Relaxed surfaces of NiN3HO9 (P1)

Miller indices refer to the conventional cell with roughly a = 4.7 Å, b = 4.7 Å, c = 8.0 Å, alpha = 94.3°, beta = 94.7°, gamma = 120.0°. A slab's termination, or an adsorbate's site, needn't be the most stable one. Unless it was free, the lattice is the bulk crystal's, which may come from another functional.

A (001) slab (2 H, 6 N, 2 Ni and 18 O atoms, net moment 4 μB), relaxed in r2SCAN+rVV10+U with the first 10 atoms held:
28
Lattice="4.6378 0 0 -2.308 4.0421 0 0 0 26.8039" pbc="T T F"
H 1.348 1.584 11.933
O 0.404 1.324 11.988
O 3.15 2.391 12.107
N -0.291 2.513 12.054
O 0.354 3.534 12.052
N 2.211 0.905 14.716
O 3.461 0.875 14.714
O 1.614 2.006 14.697
O -0.75 3.881 14.705
Ni 2.218 3.592 15.851
O 0.551 0.384 6.983
O 2.816 2.259 6.978
N -1.165 3.324 6.994
O 0.086 3.287 6.99
Ni 1.152 1.97 8.142
N 3.463 0.621 9.291
O 2.211 0.66 9.318
O -0.524 1.691 9.278
O 1.749 3.565 9.303
O 0.485 1.144 17.015
N -0.107 2.243 17.006
O 3.28 2.285 17.027
O 0.549 3.311 17.001
O 3.665 1.106 19.75
H 2.363 3.19 19.725
N 3.024 0.083 19.775
O 1.416 2.936 19.777
O -0.481 3.998 19.806

A (001) slab (2 H, 6 N, 2 Ni and 18 O atoms, net moment 4 μB), relaxed in r2SCAN+rVV10+U with the first 10 atoms held:
28
Lattice="4.6378 0 0 -2.308 4.0421 0 0 0 26.7889" pbc="T T F"
Ni 1.149 1.972 10.908
N 3.46 0.625 12.064
O 2.208 0.667 12.092
O -0.524 1.693 12.051
O 1.744 3.568 12.075
H 1.348 1.584 14.697
O 0.404 1.324 14.752
N -0.291 2.513 14.818
O 0.354 3.534 14.816
O 3.15 2.391 14.871
H 0.247 0.006 6.982
O 1.633 3.781 7.001
N 3.241 0.924 7.08
O -0.757 1.949 7.054
O 2.047 0.797 7.163
O 0.545 0.387 9.75
O 2.818 2.261 9.757
N -1.166 3.328 9.77
O 0.084 3.298 9.768
N 2.223 0.902 17.487
O 3.472 0.87 17.48
O 1.627 2.004 17.467
O -0.739 3.878 17.48
Ni 2.228 3.592 18.627
O 0.498 1.139 19.788
N -0.093 2.241 19.779
O 3.294 2.28 19.788
O 0.564 3.306 19.792
